Relaxed point defects in Hf3Sc4O12 (P-1)

Each is one defect in a periodic cell, named by the atoms that it adds and removes. Nearby atoms may have rearranged, and its site needn't be the most stable one. Unless it was free, the lattice is the bulk crystal's, which may come from another functional.

One interstitial Cu atom (CuHf15O60Sc20, charge +1), loosely relaxed in r2SCAN:
96
Lattice="7.764 -5.7257 0.0839 -2.4061 -6.7404 7.7492 -7.7107 -4.3935 -7.8171" pbc="T T T"
Sc -2.294 -7.981 -6.613
O -0.992 -9.596 -5.873
Sc -5.025 -5.778 -5.676
O -3.729 -7.521 -5.084
O -1.109 -7.094 -4.958
O -6.319 -7.22 -4.835
O 1.614 -10.126 -4.408
Hf 0.229 -8.681 -4.426
O -3.805 -10.494 -4.285
Hf -5.193 -8.949 -4.215
O -1.35 -4.779 -3.884
O -1.431 -11.323 -3.487
Hf -7.769 -6.982 -3.467
Hf -2.394 -6.899 -3.402
O -1.243 -8.601 -3.008
O -3.867 -2.802 -3.041
O -8.968 -8.5 -2.72
O -3.812 -8.338 -2.654
O 1.318 -7.983 -2.701
O -6.414 -8.386 -2.61
Sc -2.633 -10.078 -2.437
Sc 2.457 -9.812 -2.2
O -3.821 -5.753 -2.219
Sc -0.171 -4.278 -2.22
Sc -7.638 -10.033 -2.116
O 1.065 -11.529 -2.034
O -1.234 -6.3 -1.805
O 3.625 -6.131 -1.796
O -4.162 -11.37 -1.726
Sc -5.168 -7.139 -1.502
Sc -0.113 -7.921 -1.078
Sc -2.486 -13.936 -1.003
Sc 5.077 -8.037 -0.99
O -1.422 -9.647 -0.65
O 1.262 -4.22 -0.625
O 3.86 -9.557 -0.47
O 1.304 -9.539 -0.414
O -1.327 -4.079 -0.418
O -0.951 -12.778 -0.329
O -6.3 -9.846 -0.307
Hf -2.611 -5.624 -0.27
O 3.89 -4.041 -0.16
Hf 0.053 -11.082 -0.115
O -3.672 -7.454 0.049
Hf 2.629 -5.625 0.028
O -1.183 -15.327 0.063
Hf -0.008 -0.115 0.064
O -6.451 -12.666 0.162
Hf -4.931 -11.481 0.19
Cu -4.79 -8.908 0.189
O 1.352 -7.173 0.224
O -3.698 -13.106 0.425
O -1.299 -1.671 0.358
O 1.569 -12.357 0.525
O 1.234 -1.688 0.635
O -1.189 -6.991 0.651
O 3.952 -7.016 0.735
Sc 0.253 -14.125 0.867
Sc 2.697 -8.674 0.982
Sc 0.073 -3.326 0.986
Sc -2.199 -8.802 1.124
O -3.509 -10.481 1.34
O -0.707 -10.829 1.745
O -3.391 -5.3 1.651
O 1.621 -5.171 1.853
O -5.831 -11.265 2.208
Sc 0.252 -6.873 2.205
Sc -4.827 -6.704 2.159
Sc 5.4 -7.12 2.33
Sc -2.374 -12.154 2.387
O -0.981 -13.916 2.504
O -6.153 -8.374 2.462
O -1.178 -3.252 2.603
O 1.474 -8.627 2.661
O -3.574 -8.295 2.652
O 4.022 -8.615 2.795
O -1.028 -8.504 2.773
Hf -4.83 -9.872 3.279
Hf 5.122 -10.293 3.548
Hf 0.085 -10.088 3.547
O -1.219 -6.082 3.457
O 1.496 -11.637 3.565
Hf 0.385 -13.463 4.146
O -1.078 -11.896 4.167
O 4.034 -11.965 4.301
Hf 2.806 -7.937 4.312
Hf -2.269 -7.776 4.251
O 1.367 -6.421 4.289
O -1.206 -9.488 5.009
O 3.938 -9.51 5.13
O -3.721 -9.129 5.112
O 1.381 -9.384 5.151
Sc 2.56 -11.137 5.591
O -1.387 -7.131 6.021
Sc 0.036 -9.278 6.761
O 3.993 -11.297 7.106

One interstitial Cu atom (CuHf15O60Sc20, charge +3), loosely relaxed in r2SCAN:
96
Lattice="7.764 -5.7257 0.0839 -2.4061 -6.7404 7.7492 -7.7107 -4.3935 -7.8171" pbc="T T T"
Hf 0.077 -10.102 -7.568
Sc -2.343 -7.972 -6.632
O -6.291 -3.754 -6.318
O -1.235 -9.552 -5.812
Sc -5.174 -5.551 -5.75
O -3.721 -7.723 -5.152
O -6.276 -7.251 -5.213
O -1.413 -6.728 -5.125
O 1.24 -7.423 -4.831
Hf -5.088 -8.944 -4.444
Hf 0.214 -9.186 -4.341
O -3.925 -10.66 -4.206
O -3.453 -5.214 -4.225
O -6.316 -4.996 -4.008
O -1.213 -11.079 -3.653
Hf -7.558 -6.825 -3.647
Hf -2.672 -6.935 -3.326
Hf 2.541 -7.038 -3.213
O -1.312 -8.498 -3.091
O -6.432 -8.505 -3.024
O -3.898 -8.448 -2.742
O -3.961 -3.002 -2.731
O -1.219 -13.896 -2.587
O 1.232 -8.473 -2.505
Sc -2.587 -10.065 -2.44
Sc -7.767 -9.961 -2.356
O -6.134 -11.208 -2.332
Sc -0.067 -4.239 -2.233
O -1.27 -6.167 -1.96
Sc 2.475 -10.181 -1.828
O 0.966 -11.949 -1.721
O -3.679 -11.714 -1.743
O 3.696 -6.224 -1.737
O -3.944 -6.166 -1.63
Sc -0.328 -8.014 -1.184
Sc -5.355 -7.829 -1.237
Sc -2.549 -13.379 -1.112
Sc 5.014 -7.988 -0.891
O -1.263 -9.946 -0.731
O -6.734 -9.443 -0.572
O 1.329 -4.203 -0.558
O -3.313 -15.073 -0.352
Hf -5.171 -10.902 -0.427
O -1.276 -4.047 -0.431
O 3.918 -9.586 -0.285
O -4.001 -9.202 -0.309
Hf -2.56 -5.549 -0.248
O 3.961 -4.17 -0.176
O 1.436 -9.904 -0.017
O 1.213 -7.25 0.045
Hf 2.562 -5.701 0.049
Hf 0.13 -11.386 0.055
O -6.083 -12.638 0.305
O -1.056 -13.104 0.367
O -1.538 -7.334 0.434
O 1.337 -1.646 0.386
O 6.509 -7.254 0.456
O 1.667 -12.73 0.716
O -3.438 -11.658 0.826
O 3.896 -7.063 0.783
Sc 0.1 -3.19 0.9
Sc -2.398 -9.252 1.056
Sc 2.674 -8.734 1.128
Sc 0.328 -14.438 1.287
O -5.636 -10.419 1.642
O -3.241 -5.526 1.676
O -0.748 -10.824 1.836
Sc 0.031 -7.003 1.947
O 1.591 -5.483 1.9
Cu -4.718 -11.964 2.085
Sc 5.361 -7.117 2.342
Sc -4.865 -6.725 2.315
Sc -2.035 -12.331 2.459
O -3.679 -8.43 2.574
O -1.159 -3.2 2.574
O -1.144 -8.531 2.726
O 4.027 -8.743 2.768
O 1.396 -8.371 2.799
O 1.468 -13.966 3.053
O 1.706 -11.249 3.477
Hf 5.202 -10.287 3.543
O -1.012 -6.051 3.531
O -3.233 -10.972 3.579
Hf 0.084 -10.004 3.6
Hf -4.938 -9.785 3.571
O -3.691 -6.294 4.182
Hf -2.307 -7.808 4.265
O -0.865 -11.937 4.364
Hf 2.824 -8.055 4.397
O 3.928 -9.648 5.069
O -1.146 -9.338 5.133
O 1.417 -9.479 5.204
O -3.807 -8.979 5.189
Sc 2.544 -11.195 5.43
O -1.658 -6.755 6.033
Sc 0.278 -9.306 6.875

One interstitial Cu atom (CuHf15O60Sc20, charge -1), loosely relaxed in r2SCAN:
96
Lattice="7.764 -5.7257 0.0839 -2.4061 -6.7404 7.7492 -7.7107 -4.3935 -7.8171" pbc="T T T"
Hf -7.699 -4.455 -7.745
Sc -2.322 -7.907 -6.687
O -1.14 -9.574 -5.906
Sc -4.942 -5.714 -5.609
O -3.715 -7.632 -5.211
O -6.244 -7.292 -5.16
O -1.154 -7.089 -4.956
O 1.079 -10.567 -4.478
Hf -5.128 -8.937 -4.374
Hf 0.075 -8.8 -4.372
O -3.8 -10.534 -4.289
O -3.887 -5.296 -3.878
O -1.342 -4.757 -3.791
Hf -7.568 -6.692 -3.699
O -1.443 -11.261 -3.5
Hf -2.479 -6.718 -3.42
Hf 2.606 -6.912 -3.349
O -1.313 -8.575 -2.955
O -6.469 -8.339 -2.98
O -3.924 -2.901 -2.82
O -3.867 -8.33 -2.749
O -1.182 -14.013 -2.597
O 1.265 -8.314 -2.645
O -1.358 -2.364 -2.566
Sc -2.647 -10.038 -2.422
Sc -7.679 -9.938 -2.348
Sc -0.15 -4.327 -2.15
O 1.062 -11.713 -1.864
Sc 2.737 -10.151 -1.887
O -4.172 -11.326 -1.769
O -1.241 -6.332 -1.789
O 3.766 -6.185 -1.762
Sc -5.312 -7.671 -1.398
O -3.92 -6.104 -1.413
Sc -0.192 -8.025 -1.117
Sc -2.424 -13.922 -0.967
Sc 5.005 -7.842 -0.993
O -6.316 -9.643 -0.719
O -1.245 -9.842 -0.631
O 1.326 -4.119 -0.527
O 4.049 -9.478 -0.336
O -1.169 -4.25 -0.275
O 3.895 -4.009 -0.259
O 1.509 -9.798 -0.132
Hf -2.48 -5.699 -0.079
Hf 0.196 -11.288 -0.002
O 1.404 -7.222 -0.042
Hf 2.603 -5.621 -0.011
O -1.164 -12.749 0.132
Hf -4.962 -11.149 0.076
O -1.184 -15.321 0.245
O -6.288 -12.581 0.293
O -1.268 -1.67 0.34
O -3.723 -13.051 0.354
O 1.314 -1.561 0.542
Cu -4.213 -8.43 0.638
O 1.59 -12.714 0.663
O -1.234 -7.243 0.666
O 3.957 -6.918 0.785
Sc 2.74 -8.652 1.02
Sc 0.113 -3.213 0.957
Sc -7.268 -8.784 1.059
Sc -2.004 -9.197 1.257
O -3.454 -10.74 1.386
O -3.333 -5.438 1.746
O -6.178 -10.468 1.781
O 1.659 -5.368 1.807
Sc -2.352 -12.417 1.881
O -0.669 -10.839 1.875
Sc 5.409 -7.064 2.321
Sc 0.245 -6.897 2.275
Sc -4.838 -6.673 2.5
O -1.135 -3.175 2.604
O -0.976 -14.135 2.675
O 1.487 -8.564 2.652
O -3.611 -8.463 2.678
O 4.058 -8.645 2.766
O -1.004 -8.493 2.915
O 1.594 -13.918 2.996
Hf -5.01 -10.022 3.437
O -1.154 -6 3.499
Hf 5.204 -10.208 3.601
O 1.673 -11.305 3.659
Hf 0.079 -10.092 3.689
O 1.365 -6.453 4.23
Hf 2.818 -7.908 4.28
Hf -2.322 -7.829 4.32
O 4.076 -11.977 4.351
O -0.873 -11.917 4.486
O -1.236 -9.464 5.142
O 3.954 -9.482 5.127
O 1.376 -9.225 5.207
Sc 2.584 -11.042 5.597
O -1.463 -6.979 5.98
Sc 0.134 -9.208 6.856
O 4.025 -11.23 7.098

One interstitial Cu atom (CuHf15O60Sc20, atomic moments summing to 0.8 μB), loosely relaxed in r2SCAN:
96
Lattice="7.764 -5.7257 0.0839 -2.4061 -6.7404 7.7492 -7.7107 -4.3935 -7.8171" pbc="T T T"
Sc -2.289 -7.982 -6.614
O -1.017 -9.603 -5.862
Sc -5.013 -5.749 -5.718
O -3.736 -7.479 -5.094
O -1.109 -7.101 -4.957
O -6.341 -7.203 -4.883
O 1.615 -10.125 -4.446
Hf 0.225 -8.693 -4.424
O -3.81 -10.469 -4.282
Hf -5.191 -8.924 -4.237
O -1.429 -4.829 -3.771
O -1.448 -11.319 -3.47
Hf -7.781 -6.977 -3.481
Hf -2.378 -6.874 -3.389
O -1.238 -8.598 -2.993
O -3.852 -2.798 -3.037
O -8.961 -8.515 -2.738
O -6.409 -8.36 -2.653
O -3.816 -8.311 -2.661
O 1.326 -8.004 -2.688
Sc -2.667 -10.06 -2.402
Sc 2.467 -9.796 -2.184
O -3.823 -5.727 -2.235
Sc -0.166 -4.259 -2.192
O 1.06 -11.503 -2.059
Sc -7.597 -10.022 -2.09
O -1.234 -6.32 -1.767
O 3.634 -6.132 -1.781
O -4.145 -11.427 -1.742
Sc -5.187 -7.097 -1.527
Sc -0.123 -7.943 -1.065
Sc -2.486 -13.947 -1.011
Sc 5.091 -8.034 -0.988
O -1.411 -9.669 -0.643
O 1.26 -4.214 -0.604
O 3.859 -9.537 -0.475
O -0.938 -12.795 -0.374
O -6.379 -9.785 -0.362
O 1.313 -9.556 -0.391
O -1.33 -4.056 -0.42
Hf -2.618 -5.619 -0.269
Hf 0.049 -11.101 -0.105
O 3.869 -4.023 -0.13
Cu -4.715 -8.954 0.001
O -3.757 -7.333 0.036
Hf 2.622 -5.626 0.034
Hf -0.014 -0.107 0.048
O -1.246 -15.31 0.142
O -6.439 -12.566 0.109
Hf -4.839 -11.436 0.239
O 1.345 -7.177 0.22
O -3.708 -13.135 0.393
O -1.298 -1.667 0.374
O 1.547 -12.381 0.511
O -1.222 -7.023 0.646
O 1.243 -1.679 0.6
O 3.947 -7.012 0.743
Sc 0.268 -14.134 0.872
Sc 2.702 -8.678 0.996
Sc 0.078 -3.301 0.992
Sc -2.308 -8.852 1.071
O -3.354 -10.673 1.578
O -3.414 -5.266 1.648
O -0.614 -10.912 1.773
O 1.622 -5.192 1.859
Sc -4.84 -6.72 2.104
O -5.832 -11.212 2.171
Sc 0.218 -6.906 2.176
Sc 5.394 -7.101 2.345
O -0.963 -13.932 2.543
Sc -2.324 -12.179 2.491
O -6.152 -8.377 2.471
O -3.597 -8.293 2.63
O -1.191 -3.238 2.6
O -1.058 -8.555 2.747
O 1.462 -8.631 2.66
O 4.016 -8.6 2.806
Hf -4.799 -9.884 3.27
O -1.24 -6.095 3.391
Hf 5.117 -10.298 3.539
Hf 0.095 -10.086 3.547
O 1.504 -11.65 3.575
Hf 0.408 -13.479 4.152
O -1.074 -11.894 4.224
Hf -2.26 -7.776 4.228
O 4.04 -11.975 4.29
Hf 2.805 -7.933 4.331
O 1.365 -6.426 4.305
O -1.183 -9.466 5.03
O 3.942 -9.535 5.118
O 1.399 -9.399 5.148
O -3.702 -9.121 5.104
Sc 2.571 -11.153 5.564
O -1.416 -7.072 5.996
Sc 0.082 -9.276 6.775
O 3.967 -11.318 7.1

One interstitial Cu atom (CuHf15O60Sc20, charge +2, atomic moments summing to 0.9 μB), loosely relaxed in r2SCAN:
96
Lattice="7.764 -5.7257 0.0839 -2.4061 -6.7404 7.7492 -7.7107 -4.3935 -7.8171" pbc="T T T"
Hf 0.077 -10.108 -7.582
Sc -2.32 -7.987 -6.621
O -6.316 -3.694 -6.356
O -1.235 -9.6 -5.799
Sc -5.173 -5.437 -5.724
O -3.684 -7.767 -5.162
O -6.246 -7.197 -5.198
O -1.329 -6.826 -5.127
O 1.319 -7.365 -4.861
Hf -5.095 -8.927 -4.46
Hf 0.208 -9.036 -4.389
O -3.983 -10.669 -4.187
O -3.525 -5.243 -4.174
O 1.325 -10.646 -3.966
Hf -7.575 -6.809 -3.656
O -1.361 -11.218 -3.589
Hf -2.658 -6.93 -3.361
Hf 2.563 -6.993 -3.207
O -6.45 -8.513 -3.052
O -1.318 -8.549 -3.069
O -3.907 -8.424 -2.761
O -3.968 -2.992 -2.73
O -1.215 -13.94 -2.612
O 1.233 -8.404 -2.524
Sc -2.617 -10.078 -2.415
Sc -7.769 -9.981 -2.369
O -6.16 -11.252 -2.285
Sc -0.071 -4.234 -2.219
O -1.266 -6.186 -1.97
Sc 2.494 -10.175 -1.84
O 0.985 -11.94 -1.749
O -3.711 -11.736 -1.696
O 3.728 -6.218 -1.721
O -3.945 -6.166 -1.595
Sc -5.355 -7.81 -1.272
Sc -0.326 -8.032 -1.176
Sc -2.522 -13.393 -1.148
Sc 5.025 -7.989 -0.893
O -1.265 -9.953 -0.719
O -6.733 -9.416 -0.618
O 1.35 -4.184 -0.552
O -3.306 -15.076 -0.357
Hf -5.187 -10.869 -0.386
O -1.257 -4.059 -0.423
O 3.929 -9.578 -0.282
O -4.021 -9.167 -0.343
Hf -2.541 -5.569 -0.245
O 3.97 -4.174 -0.169
O 1.436 -9.896 -0.051
Hf 0.129 -11.399 0.049
O 1.237 -7.259 0.052
Hf 2.566 -5.696 0.059
O -1.059 -13.096 0.309
O -6.007 -12.661 0.327
O -1.503 -7.305 0.433
O 6.522 -7.271 0.45
O 1.37 -1.616 0.389
O 1.674 -12.727 0.713
O 3.898 -7.055 0.798
O -3.343 -11.388 0.915
Sc 0.132 -3.185 0.903
Sc -2.458 -9.375 1.051
Sc 2.671 -8.732 1.12
Sc 0.401 -14.454 1.292
O -5.841 -10.378 1.643
O -3.239 -5.534 1.674
O -0.674 -10.865 1.855
Sc 0.009 -7.025 1.936
O 1.564 -5.452 1.886
Cu -4.747 -12.008 2.049
Sc -4.854 -6.741 2.32
Sc 5.356 -7.135 2.359
Sc -2.064 -12.298 2.454
O -3.695 -8.479 2.562
O -1.141 -3.228 2.553
O -1.157 -8.574 2.709
O 4.026 -8.752 2.768
O 1.395 -8.374 2.809
O 1.506 -13.932 3.087
O 1.725 -11.25 3.489
Hf 5.209 -10.3 3.529
Hf -4.981 -9.84 3.545
O -1.015 -6.083 3.516
O -3.264 -11.011 3.631
Hf 0.096 -10.009 3.611
Hf -2.319 -7.841 4.247
O -3.684 -6.31 4.171
O -0.86 -11.912 4.395
Hf 2.822 -8.057 4.417
O 3.937 -9.658 5.055
O -1.138 -9.327 5.14
O 1.428 -9.494 5.218
O -3.815 -8.999 5.181
Sc 2.561 -11.201 5.434
O -1.674 -6.762 6.018
Sc 0.314 -9.297 6.897
